Relaxed structures from a DFT study of interstitial H near the interface of Si3N4 on the polar faces of GaN

They can include metastable forms and reference structures, such as a clean host or a free molecule. Learned potentials proposed many of the starting structures, and made any amorphous part.

A periodic cell (Ga75H22N146Si50, charge +1), relaxed in r2SCAN:
293
Lattice="11.4786 0 0 -0.4415 11.4701 0 -0.2932 -0.2245 23.9293" pbc="T T T"
H 7.339 10.4 0.032
N 10.182 1.237 0.433
N 0.032 6.627 0.623
N 9.192 4.413 0.688
N 6.998 1.963 0.785
N 3.851 2.734 0.848
N 0.772 3.588 0.838
N 6.138 4.985 0.752
N 2.208 8.894 0.848
N 10.574 9.643 0.798
N 1.724 0.454 0.851
N 3.068 5.805 0.851
N 8.322 7.369 0.926
N 5.288 8.106 0.89
N 4.405 11.179 0.917
N 7.467 10.428 1.031
Ga 8.754 2.514 1.246
Ga 9.285 10.984 1.345
Ga 0.427 1.697 1.36
Ga 5.708 3.185 1.426
Ga 4.765 6.282 1.411
Ga 1.806 7.062 1.388
Ga 10.146 7.857 1.387
Ga 0.873 10.204 1.403
Ga 3.378 0.948 1.521
Ga 2.59 4.122 1.475
Ga 10.954 4.879 1.452
Ga 7.854 5.574 1.459
Ga 3.951 9.361 1.507
Ga 6.649 0.312 1.593
Ga 7.025 8.634 1.556
N 0.37 1.755 3.334
N 8.805 2.515 3.262
N 10.117 7.862 3.332
N 9.246 10.951 3.313
N 3.489 0.969 3.443
N 5.671 3.27 3.374
N 2.584 4.02 3.408
N 10.978 4.84 3.359
N 7.885 5.562 3.375
N 4.828 6.333 3.376
N 1.71 7.108 3.361
N 3.932 9.387 3.418
N 0.834 10.14 3.37
N 6.575 0.216 3.486
N 7.021 8.63 3.459
Ga 1.688 0.465 4.01
Ga 10.107 1.254 4.001
Ga 7.035 2.029 4.009
Ga 3.914 2.759 4.05
Ga 0.817 3.52 4.009
Ga 9.219 4.279 3.99
Ga 6.113 5.048 4.023
Ga 3.039 5.824 3.994
Ga -0.037 6.614 4.026
Ga 8.362 7.345 4.026
Ga 2.141 8.88 4.032
Ga 10.554 9.659 3.995
Ga 7.495 10.425 4.047
Ga 5.248 8.098 4.061
Ga 4.36 11.172 4.084
N 9.22 4.281 5.934
N 3.03 5.814 5.948
N 10.54 9.656 5.945
N 1.694 0.467 5.97
N 10.1 1.234 5.958
N 7.017 2.003 5.956
N 3.911 2.756 5.988
N 0.818 3.517 5.956
N 6.12 5.042 5.958
N -0.058 6.591 5.965
N 8.349 7.351 5.959
N 5.236 8.104 5.989
N 2.14 8.886 5.973
N 7.469 10.418 5.981
N 4.353 11.169 6.014
Ga 6.571 0.216 6.612
Ga 3.453 0.976 6.63
Ga 0.386 1.74 6.633
Ga 8.775 2.502 6.601
Ga 5.679 3.258 6.607
Ga 2.582 4.034 6.607
Ga 10.986 4.796 6.591
Ga 7.889 5.559 6.566
Ga 4.791 6.309 6.602
Ga 1.719 7.095 6.595
Ga 10.109 7.885 6.605
Ga 7.011 8.628 6.588
Ga 3.904 9.377 6.618
Ga 0.819 10.159 6.63
Ga 9.23 10.92 6.623
N 8.76 2.498 8.544
N 5.668 3.241 8.548
N 10.991 4.792 8.537
N 7.879 5.567 8.497
N 4.789 6.291 8.542
N 1.717 7.091 8.53
N 10.108 7.909 8.548
N 6.996 8.629 8.522
N 6.549 0.197 8.565
N 3.447 0.971 8.577
N 0.389 1.729 8.598
N 2.577 4.021 8.557
N 3.895 9.359 8.55
N 0.819 10.154 8.594
N 9.216 10.913 8.574
Ga 9.203 4.303 9.125
Ga -0.055 6.603 9.129
Ga 8.333 7.355 9.117
Ga 5.234 8.084 9.14
Ga 10.087 1.229 9.199
Ga 6.992 1.98 9.193
Ga 3.898 2.753 9.215
Ga 0.831 3.516 9.237
Ga 6.128 5.022 9.158
Ga 3.013 5.803 9.191
Ga 2.136 8.861 9.216
Ga 7.444 10.398 9.189
Ga 4.318 11.144 9.175
Ga 1.71 0.447 9.285
Ga 10.547 9.683 9.282
N 9.186 4.335 11.043
N -0.071 6.631 11.045
N 8.333 7.374 11.027
N 10.057 1.237 11.133
N 6.134 4.983 11.103
N 2.998 5.797 11.131
N 5.238 8.043 11.071
N 4.269 11.091 11.108
N 6.984 1.954 11.157
N 3.894 2.752 11.164
N 0.818 3.521 11.228
N 2.142 8.828 11.164
N 7.422 10.389 11.152
N 1.718 0.429 11.268
N 10.549 9.743 11.306
Ga 10.949 4.861 11.632
Ga 6.469 0.147 11.712
Ga 8.765 2.558 11.686
Ga 7.862 5.62 11.705
Ga 4.787 6.248 11.694
Ga 10.079 7.898 11.71
Ga 6.989 8.584 11.696
Ga 3.925 9.278 11.741
Ga 0.343 1.707 11.845
Ga 5.664 3.217 11.772
Ga 1.666 7.046 11.791
Ga 3.492 0.965 11.853
Ga 2.594 4.045 11.897
Ga 9.117 10.995 11.862
Ga 0.924 10.098 11.988
H 3.816 1.139 13.449
H 0.189 1.5 13.379
N 6.069 -0.045 13.538
N 8.923 2.935 13.538
N 10.767 5.183 13.556
N 8.059 5.766 13.623
N 4.986 6.09 13.59
N 9.972 7.817 13.603
N 6.965 8.275 13.585
N 1.379 7.116 13.709
N 4.046 8.667 13.726
N 2.939 4.23 13.766
N 8.99 -0.023 13.918
N 5.562 3.125 13.854
N 1.563 9.808 13.918
H -0.039 4.523 13.979
H 6.531 3.365 14.093
Si 9.125 4.558 14.063
Si 8.381 7.409 14.131
H 4.248 9.606 14.105
Si -0.246 6.821 14.211
Si 5.48 7.595 14.181
Si 4.536 4.63 14.332
H 0.393 2.636 14.4
Si 2.369 8.318 14.446
Si 5.541 1.301 14.541
H 9.29 10.954 14.466
Si 6.927 11.154 14.608
Si 8.788 1.692 14.687
N 0.512 3.362 15.114
Si 2.148 3.852 15.216
Si 0.877 10.596 15.196
N 7.209 1.355 15.258
N 1.491 0.802 15.48
N 10.649 10.621 15.634
N 9.17 4.296 15.73
N 3.344 2.719 15.849
N 8.449 7.838 15.844
N 4.614 0.434 15.898
N 10.047 1.791 15.894
N -0.435 6.727 15.945
N 5.684 7.63 15.894
N 6.574 10.165 15.934
Si 10.569 3.405 16.138
N 4.677 4.823 16.066
N 2.789 8 16.135
Si -0.136 0.776 16.243
Si 2.985 1.158 16.274
H 9.013 5.079 16.349
N 1.927 5.202 16.316
Si 7.023 8.574 16.431
N 1.282 10.019 16.816
Si 9.79 7.531 16.86
Si 4.361 7.896 16.88
Si 5.231 10.842 16.898
Si 4.508 3.349 16.967
Si 0.447 5.641 17.027
H 6.375 2.05 17.066
Si 3.395 5.391 17.157
Si -0.365 10.161 17.244
Si 2.494 9.146 17.529
N 4.227 9.544 17.504
N 11.053 4.139 17.578
N 5.651 2.36 17.721
N 2.527 1.348 17.925
H 6.81 6.027 17.877
N 10.326 8.861 17.899
N -0.153 0.278 17.972
N 9.402 6.413 18.088
N 4.049 6.664 18.075
N 7.075 8.76 18.149
N 6.752 0.104 18.192
N 3.464 4.024 18.205
H 1.853 0.674 18.26
H 1 7.515 18.289
N 0.625 6.587 18.44
H 8.78 2.134 18.593
Si 7.948 5.971 18.811
Si 2.669 2.729 18.923
Si 7.312 10.361 18.873
Si 10.079 3.874 19.044
N 9.653 2.187 19.116
Si 5.82 1.276 19.153
N 1.952 8.816 19.166
N 8.376 4.402 19.349
Si 10.64 6.51 19.324
Si 10.351 0.654 19.39
N 8.938 10.651 19.45
Si 10.074 9.267 19.581
Si 6.534 8.113 19.711
Si 4.302 6.25 19.78
N 3.915 2.222 20.018
N 1.389 3.09 20.029
N 10.969 4.986 20.047
N 4.45 11.268 20.009
N 5.449 4.865 20.149
N 4.925 7.873 20.242
N 7.546 6.868 20.256
N 9.997 7.743 20.32
N 6.603 9.739 20.326
Si 1.595 10.078 20.337
N 6.42 2.422 20.39
Si 7.142 3.99 20.438
N 2.655 6.066 20.5
N -0.102 9.943 20.482
N 2.138 0.314 20.56
Si 1.151 4.769 20.63
Si 4.92 3.34 20.742
Si 3.762 0.718 20.785
Si 2.154 7.72 20.807
Si 4.677 9.629 20.786
N 10.984 0.953 21.122
Si 1.12 1.623 21.07
H -0.443 10.721 21.056
N 2.873 9.297 21.399
Si 8.757 7.367 21.456
H 0.198 8.361 21.822
N 0.748 7.505 21.902
Si 7.286 10.076 21.884
N 8.359 0.272 22.127
N 7.374 4.284 22.174
H 7.546 0.878 22.278
N 0.775 4.876 22.341
N 8.257 8.761 22.289
N 4.517 3.585 22.396
N 9.57 6.037 22.391
N 5.465 10.089 22.405
N 4.049 0.891 22.479
Si 9.809 1.263 22.5
N 10.132 3.045 22.517
H 5.465 6.087 22.534
N 1.676 2.308 22.557
Si 8.98 4.404 22.844
Si -0.16 6.267 22.763
Si 5.789 4.704 22.933
Si 0.384 3.385 23.048
Si 3.398 2.411 23.071
Si 4.393 11.086 23.199
H 10.202 9.404 23.707
H 7.992 7.285 23.843
H 5.026 7.94 23.8
H 1.956 8.675 23.754

A periodic cell (Ga75H22N146Si50, net moment 1 μB), relaxed in r2SCAN:
293
Lattice="11.4786 0 0 -0.4415 11.4701 0 -0.2932 -0.2245 23.9293" pbc="T T T"
H 7.306 10.46 0.041
N 10.194 1.25 0.447
N 0.037 6.639 0.615
N 9.206 4.435 0.691
N 6.14 5.01 0.747
N 7.043 2.02 0.816
N 0.779 3.598 0.842
N 10.58 9.662 0.802
N 1.746 0.471 0.888
N 3.864 2.749 0.86
N 3.073 5.82 0.861
N 8.325 7.395 0.927
N 5.287 8.13 0.906
N 2.207 8.904 0.875
N 7.467 10.46 1.036
N 4.447 11.231 1.005
Ga 8.781 2.543 1.266
Ga 9.283 11.003 1.342
Ga 0.441 1.708 1.367
Ga 5.723 3.206 1.425
Ga 10.966 4.896 1.447
Ga 7.859 5.596 1.449
Ga 4.77 6.308 1.406
Ga 1.81 7.077 1.387
Ga 10.151 7.873 1.379
Ga 0.881 10.22 1.411
Ga 3.415 0.958 1.541
Ga 2.604 4.129 1.466
Ga 3.955 9.412 1.519
Ga 6.636 0.359 1.567
Ga 7.024 8.666 1.552
N 0.378 1.771 3.346
N 8.826 2.537 3.285
N 10.125 7.877 3.33
N 9.256 10.966 3.317
N 5.678 3.29 3.382
N 2.591 4.036 3.409
N 10.987 4.857 3.359
N 7.893 5.579 3.372
N 4.835 6.349 3.379
N 1.715 7.122 3.367
N 3.937 9.4 3.442
N 0.84 10.154 3.383
N 6.594 0.242 3.491
N 3.495 0.989 3.471
N 7.028 8.65 3.461
Ga 1.698 0.48 4.011
Ga 10.117 1.267 4.006
Ga 7.047 2.046 4.004
Ga 0.825 3.536 4.006
Ga 9.229 4.3 3.99
Ga 6.12 5.064 4.02
Ga 3.046 5.839 3.987
Ga -0.03 6.63 4.024
Ga 8.366 7.363 4.018
Ga 2.149 8.894 4.035
Ga 10.559 9.673 3.993
Ga 7.499 10.449 4.041
Ga 3.923 2.778 4.052
Ga 5.254 8.114 4.059
Ga 4.38 11.192 4.079
N 9.226 4.297 5.939
N 3.036 5.826 5.949
N 10.544 9.667 5.948
N 1.698 0.478 5.977
N 10.106 1.245 5.967
N 7.024 2.019 5.961
N 3.917 2.772 5.995
N 0.823 3.53 5.959
N 6.127 5.056 5.96
N -0.054 6.603 5.967
N 8.355 7.363 5.957
N 5.243 8.115 5.993
N 2.145 8.897 5.98
N 7.475 10.429 5.983
N 4.361 11.183 6.019
Ga 6.578 0.23 6.607
Ga 3.46 0.987 6.625
Ga 0.392 1.752 6.632
Ga 8.78 2.515 6.599
Ga 5.686 3.272 6.605
Ga 2.587 4.047 6.605
Ga 10.991 4.808 6.59
Ga 7.894 5.573 6.564
Ga 4.797 6.321 6.598
Ga 1.725 7.106 6.591
Ga 10.113 7.896 6.601
Ga 7.017 8.64 6.584
Ga 3.911 9.391 6.613
Ga 0.823 10.17 6.628
Ga 9.234 10.93 6.622
N 8.764 2.506 8.545
N 5.672 3.25 8.55
N 10.993 4.799 8.538
N 7.881 5.576 8.497
N 4.792 6.298 8.542
N 1.72 7.098 8.529
N 10.11 7.916 8.548
N 6.999 8.637 8.522
N 3.899 9.367 8.548
N 6.553 0.205 8.565
N 3.451 0.979 8.576
N 0.392 1.738 8.599
N 2.579 4.029 8.559
N 0.821 10.161 8.594
N 9.219 10.92 8.575
Ga 9.205 4.311 9.122
Ga -0.054 6.61 9.126
Ga 8.335 7.363 9.115
Ga 5.236 8.091 9.136
Ga 10.09 1.236 9.196
Ga 6.995 1.988 9.19
Ga 3.901 2.76 9.211
Ga 0.834 3.523 9.235
Ga 6.13 5.029 9.156
Ga 3.016 5.811 9.189
Ga 2.14 8.868 9.209
Ga 7.447 10.406 9.187
Ga 4.322 11.151 9.17
Ga 1.713 0.455 9.279
Ga 10.549 9.69 9.28
N 9.186 4.338 11.041
N -0.073 6.634 11.042
N 8.333 7.377 11.026
N 10.056 1.24 11.131
N 6.134 4.986 11.103
N 2.998 5.801 11.13
N 5.238 8.045 11.068
N 4.269 11.094 11.104
N 6.984 1.957 11.155
N 3.895 2.756 11.162
N 0.818 3.524 11.226
N 2.143 8.83 11.157
N 7.422 10.392 11.151
N 1.718 0.433 11.261
N 10.549 9.746 11.305
Ga 10.949 4.863 11.63
Ga 6.468 0.15 11.711
Ga 8.765 2.561 11.683
Ga 7.862 5.623 11.703
Ga 4.787 6.25 11.694
Ga 10.079 7.902 11.709
Ga 6.988 8.586 11.694
Ga 3.925 9.282 11.737
Ga 0.343 1.709 11.84
Ga 5.664 3.219 11.772
Ga 1.664 7.05 11.785
Ga 3.49 0.967 11.85
Ga 2.595 4.048 11.896
Ga 9.117 10.998 11.863
Ga 0.925 10.101 11.981
H 3.8 1.134 13.442
H 0.187 1.496 13.373
N 6.067 -0.046 13.536
N 8.92 2.933 13.535
N 10.764 5.181 13.551
N 8.057 5.764 13.62
N 4.982 6.087 13.59
N 9.967 7.815 13.601
N 6.961 8.27 13.58
N 1.373 7.117 13.7
N 4.043 8.666 13.718
N 2.937 4.227 13.764
N 8.987 -0.026 13.913
N 5.559 3.12 13.851
N 1.559 9.809 13.899
H -0.044 4.521 13.977
H 6.528 3.359 14.093
Si 9.122 4.556 14.061
Si 8.376 7.406 14.131
H 4.245 9.603 14.103
Si -0.251 6.818 14.209
Si 5.476 7.592 14.181
Si 4.533 4.625 14.334
H 0.387 2.631 14.393
Si 2.365 8.317 14.436
Si 5.542 1.296 14.547
H 9.29 10.953 14.465
Si 6.925 11.148 14.608
Si 8.786 1.688 14.684
N 0.505 3.361 15.103
Si 2.144 3.843 15.214
Si 0.864 10.599 15.173
N 7.209 1.35 15.256
N 1.482 0.804 15.468
N 10.638 10.62 15.619
N 9.167 4.291 15.726
N 3.338 2.707 15.842
N 8.442 7.829 15.841
N 4.611 0.425 15.891
N 10.045 1.787 15.886
N -0.441 6.716 15.939
N 5.681 7.624 15.89
N 6.572 10.159 15.932
Si 10.566 3.399 16.133
N 4.674 4.807 16.065
N 2.784 7.988 16.116
Si -0.141 0.77 16.243
Si 2.979 1.146 16.268
N 1.924 5.19 16.313
H 9.01 5.07 16.351
Si 7.019 8.568 16.436
N 1.275 10.014 16.774
Si 9.784 7.519 16.859
Si 4.352 7.881 16.876
Si 5.227 10.833 16.904
Si 4.506 3.329 16.966
Si 0.443 5.631 17.025
H 6.38 2.038 17.088
Si 3.389 5.368 17.16
Si -0.368 10.149 17.228
Si 2.479 9.139 17.496
N 4.215 9.533 17.485
N 11.052 4.127 17.572
N 5.641 2.342 17.725
N 2.529 1.328 17.918
H 6.811 6.006 17.871
N 10.316 8.855 17.884
N -0.153 0.264 17.964
N 9.398 6.397 18.082
N 4.041 6.646 18.065
N 7.071 8.752 18.148
N 6.732 0.09 18.199
N 3.458 3.998 18.202
H 1.875 0.642 18.268
H 0.978 7.517 18.282
N 0.612 6.581 18.43
H 8.75 2.12 18.662
Si 7.946 5.952 18.809
Si 2.683 2.696 18.934
Si 7.299 10.352 18.886
Si 10.08 3.858 19.042
N 9.661 2.173 19.111
N 1.892 8.802 19.093
Si 5.78 1.255 19.177
N 8.378 4.385 19.346
Si 10.636 6.494 19.323
Si 10.354 0.637 19.393
N 8.932 10.644 19.443
Si 10.065 9.257 19.571
Si 6.534 8.096 19.712
Si 4.307 6.228 19.773
N 3.945 2.18 20.01
N 1.405 3.063 20.039
N 10.977 4.968 20.039
N 4.439 11.238 20.019
N 5.447 4.843 20.14
N 7.547 6.848 20.249
N 4.93 7.838 20.227
N 9.986 7.733 20.308
N 6.604 9.716 20.332
Si 1.597 10.055 20.294
N 6.428 2.409 20.389
Si 7.144 3.972 20.439
N 2.646 6.033 20.473
N -0.104 9.931 20.457
N 2.147 0.289 20.567
Si 1.16 4.743 20.628
Si 3.777 0.691 20.844
Si 4.927 3.318 20.751
Si 2.132 7.683 20.764
Si 4.675 9.596 20.809
N 10.982 0.935 21.128
Si 1.128 1.592 21.088
H -0.439 10.694 21.054
N 2.858 9.226 21.3
Si 8.75 7.358 21.456
H 0.197 8.343 21.796
N 0.738 7.48 21.87
Si 7.227 10.049 21.92
N 8.347 0.252 22.163
N 7.376 4.284 22.173
N 0.778 4.863 22.338
N 8.236 8.735 22.295
H 7.543 0.824 22.448
N 4.513 3.588 22.396
N 9.574 6.027 22.382
N 5.434 10.043 22.422
N 4.083 0.879 22.512
Si 9.799 1.251 22.506
N 10.131 3.037 22.521
H 5.467 6.09 22.519
N 1.678 2.289 22.57
Si 8.983 4.399 22.843
Si -0.16 6.256 22.752
Si 5.786 4.708 22.927
Si 0.39 3.372 23.049
Si 3.43 2.372 23.08
Si 4.088 10.81 23.21
H 10.214 9.423 23.711
H 7.992 7.33 23.844
H 5.019 7.992 23.817
H 1.986 8.717 23.784

A periodic cell (Ga75H22N146Si50, net moment 1 μB), relaxed in r2SCAN:
293
Lattice="11.4786 0 0 -0.4415 11.4701 0 -0.2932 -0.2245 23.9293" pbc="T T T"
H 7.249 10.296 0.02
N 10.165 1.23 0.432
N 0.034 6.63 0.542
N 9.184 4.406 0.681
N 1.689 0.432 0.822
N 6.992 1.965 0.779
N 3.84 2.716 0.835
N 0.762 3.566 0.835
N 6.133 4.979 0.764
N 3.058 5.777 0.845
N 2.168 8.857 0.831
N 10.541 9.635 0.781
N 4.302 11.091 0.778
N 8.305 7.356 0.924
N 5.265 8.078 0.89
N 7.419 10.403 1.008
Ga 8.734 2.494 1.261
Ga 9.235 10.972 1.323
Ga 0.406 1.674 1.363
Ga 5.696 3.167 1.417
Ga 10.948 4.871 1.431
Ga 4.749 6.263 1.419
Ga 1.79 7.03 1.373
Ga 10.134 7.844 1.359
Ga 0.843 10.186 1.39
Ga 6.534 0.276 1.452
Ga 3.37 0.902 1.46
Ga 2.586 4.091 1.469
Ga 7.847 5.562 1.467
Ga 3.918 9.338 1.496
Ga 6.998 8.614 1.564
N 0.358 1.741 3.333
N 8.795 2.507 3.268
N 10.968 4.832 3.344
N 1.695 7.09 3.35
N 10.107 7.848 3.313
N 9.222 10.94 3.296
N 6.534 0.199 3.399
N 3.474 0.95 3.403
N 5.655 3.26 3.369
N 2.571 4.005 3.405
N 7.875 5.551 3.381
N 4.814 6.317 3.383
N 3.911 9.366 3.411
N 0.817 10.126 3.359
N 7.002 8.614 3.463
Ga 1.682 0.451 3.995
Ga 10.092 1.239 3.993
Ga 7.014 1.997 3.969
Ga 3.901 2.736 4.032
Ga 0.804 3.509 4.003
Ga 9.21 4.268 3.99
Ga 6.103 5.031 4.025
Ga 3.025 5.808 3.993
Ga -0.051 6.603 4.02
Ga 8.353 7.337 4.022
Ga 2.123 8.864 4.024
Ga 10.532 9.649 3.981
Ga 7.458 10.429 4.011
Ga 5.229 8.084 4.061
Ga 4.345 11.159 4.058
N 7.009 1.989 5.936
N 9.217 4.276 5.939
N 10.532 9.649 5.939
N 1.69 0.46 5.964
N 10.095 1.226 5.956
N 3.904 2.745 5.981
N 0.812 3.511 5.958
N 6.116 5.035 5.965
N 3.023 5.807 5.953
N -0.063 6.584 5.965
N 8.345 7.346 5.96
N 5.228 8.097 5.993
N 2.132 8.877 5.971
N 7.456 10.416 5.961
N 4.344 11.162 6.001
Ga 6.562 0.211 6.601
Ga 3.447 0.968 6.624
Ga 0.381 1.733 6.627
Ga 8.766 2.494 6.59
Ga 5.675 3.246 6.596
Ga 2.578 4.025 6.605
Ga 10.982 4.79 6.594
Ga 7.887 5.555 6.568
Ga 4.785 6.302 6.603
Ga 1.713 7.088 6.597
Ga 10.105 7.879 6.603
Ga 7.006 8.626 6.578
Ga 3.896 9.373 6.614
Ga 0.812 10.154 6.625
Ga 9.219 10.914 6.61
N 8.761 2.5 8.545
N 5.669 3.241 8.55
N 7.882 5.569 8.507
N 1.719 7.093 8.542
N 6.998 8.628 8.524
N 6.549 0.197 8.565
N 3.447 0.972 8.584
N 0.392 1.731 8.604
N 2.579 4.022 8.566
N 10.994 4.795 8.55
N 4.789 6.294 8.551
N 10.111 7.906 8.555
N 3.894 9.36 8.556
N 0.822 10.155 8.601
N 9.218 10.913 8.573
Ga 9.207 4.303 9.129
Ga -0.052 6.605 9.14
Ga 8.337 7.358 9.122
Ga 5.237 8.087 9.141
Ga 10.089 1.23 9.196
Ga 6.996 1.981 9.19
Ga 3.901 2.755 9.216
Ga 0.834 3.516 9.242
Ga 6.13 5.023 9.155
Ga 3.015 5.804 9.198
Ga 2.136 8.863 9.225
Ga 7.448 10.399 9.182
Ga 4.321 11.145 9.17
Ga 1.709 0.45 9.29
Ga 10.549 9.682 9.28
N 8.348 7.38 11.043
N 10.069 1.245 11.141
N 9.199 4.342 11.059
N 6.145 4.993 11.108
N 3.007 5.804 11.149
N -0.056 6.638 11.067
N 5.248 8.052 11.083
N 4.279 11.097 11.115
N 6.996 1.96 11.165
N 3.904 2.762 11.182
N 0.828 3.53 11.247
N 2.149 8.835 11.19
N 7.437 10.393 11.153
N 1.731 0.439 11.299
N 10.563 9.746 11.323
Ga 10.962 4.87 11.647
Ga 6.486 0.148 11.706
Ga 8.777 2.564 11.696
Ga 7.872 5.626 11.709
Ga 4.799 6.256 11.699
Ga 10.095 7.905 11.726
Ga 7.001 8.592 11.7
Ga 3.935 9.286 11.749
Ga 3.513 0.974 11.842
Ga 5.681 3.229 11.776
Ga 1.68 7.053 11.815
Ga 0.349 1.718 11.86
Ga 2.602 4.055 11.914
Ga 9.133 10.998 11.859
Ga 0.93 10.108 12.009
H 0.19 1.544 13.401
N 6.087 -0.07 13.531
H 3.952 1.185 13.493
N 8.945 2.946 13.555
N 10.791 5.201 13.594
N 8.08 5.775 13.635
N 5.002 6.102 13.601
N 9.997 7.821 13.635
N 6.981 8.279 13.597
N 5.578 3.15 13.85
N 2.948 4.258 13.795
N 1.406 7.119 13.753
N 4.059 8.672 13.758
N 9.005 -0.009 13.942
H -0.012 4.537 13.996
N 1.578 9.804 13.98
H 6.546 3.376 14.1
Si 9.143 4.567 14.075
Si 8.397 7.416 14.137
H 4.27 9.615 14.123
Si 5.494 7.604 14.191
Si 4.56 4.638 14.338
Si -0.218 6.837 14.252
H 0.425 2.654 14.427
Si 5.497 1.284 14.495
Si 2.391 8.329 14.486
H 9.301 10.958 14.477
Si 6.935 11.169 14.611
Si 8.793 1.7 14.702
N 7.2 1.364 15.24
N 0.543 3.371 15.154
Si 2.176 3.867 15.249
Si 0.894 10.579 15.263
N 1.509 0.787 15.509
N 9.196 4.32 15.748
N 10.669 10.617 15.696
N 3.362 2.71 15.845
N 4.628 0.413 15.905
N 10.065 1.81 15.911
N 5.695 7.631 15.91
N 8.462 7.858 15.853
N 6.582 10.166 15.928
N -0.389 6.785 16.026
N 4.702 4.815 16.076
Si 10.591 3.425 16.152
N 2.802 8.034 16.191
Si -0.119 0.792 16.268
Si 3.013 1.149 16.283
H 9.038 5.108 16.359
N 1.95 5.226 16.384
Si 7.03 8.585 16.436
Si 9.781 7.583 16.888
Si 4.381 7.906 16.904
N 1.297 10.022 16.926
Si 5.272 10.86 16.911
H 6.399 2.026 17.026
Si 4.537 3.321 16.964
Si 0.471 5.664 17.079
Si 3.45 5.373 17.188
Si -0.357 10.206 17.316
N 11.068 4.189 17.594
Si 2.551 9.184 17.605
N 4.272 9.558 17.552
N 5.693 2.339 17.701
H 6.816 6.017 17.835
N 2.583 1.337 17.93
N -0.148 0.319 18.005
N 10.348 8.89 17.961
N 9.396 6.438 18.094
N 4.063 6.674 18.098
H 0.545 7.71 18.079
N 6.859 0.113 18.167
N 3.495 3.988 18.188
N 7.101 8.757 18.152
H 2.03 0.604 18.345
N 0.606 6.806 18.549
H 8.732 2.156 18.705
Si 7.922 5.982 18.804
Si 2.675 2.717 18.93
Si 7.371 10.355 18.876
Si 10.082 3.885 19.05
Si 5.917 1.268 19.137
N 9.657 2.212 19.123
Si 10.368 0.688 19.424
N 8.389 4.433 19.363
Si 10.527 6.525 19.392
N 2.093 8.828 19.35
N 8.982 10.67 19.496
Si 6.508 8.124 19.72
Si 10.108 9.309 19.667
Si 4.307 6.26 19.809
N 4.977 -0.071 19.942
N 1.3 3.02 19.96
N 11.008 5.015 20.01
N 3.823 2.295 20.11
Si 1.666 7.282 20.072
N 5.442 4.891 20.151
N 7.505 6.86 20.249
N 2.569 5.841 20.274
N 9.905 7.78 20.337
N 4.898 7.91 20.265
N 6.642 9.751 20.315
N 6.413 2.466 20.353
Si 7.133 4.023 20.448
N 2.147 0.32 20.505
Si 1.155 4.634 20.631
N -0.026 9.889 20.616
Si 1.719 10.074 20.598
Si 4.907 3.36 20.75
Si 3.783 0.74 20.793
Si 4.786 9.741 20.801
N 10.994 0.928 21.13
Si 1.131 1.593 21.059
H -0.383 10.712 21.125
Si 8.69 7.367 21.488
N 0.719 7.373 21.594
H 0.189 8.246 21.553
N 3.138 9.869 21.671
Si 7.258 10.099 21.92
N 8.362 0.286 22.137
N 7.368 4.295 22.175
N 0.768 4.824 22.318
N 9.557 6.014 22.342
N 8.204 8.749 22.315
N 4.522 3.632 22.402
N 5.527 10.146 22.396
H 7.568 0.822 22.51
N 4.082 0.936 22.466
Si 9.808 1.249 22.514
N 1.682 2.305 22.53
N 10.126 3.032 22.503
H 5.501 6.108 22.552
Si -0.164 6.228 22.68
Si 8.971 4.384 22.846
Si 0.381 3.344 23.05
Si 5.789 4.715 22.954
Si 4.052 10.827 22.968
Si 3.435 2.403 23.05
H 1.935 8.632 23.739
H 10.181 9.399 23.689
H 7.951 7.284 23.844
H 5.01 7.906 23.8
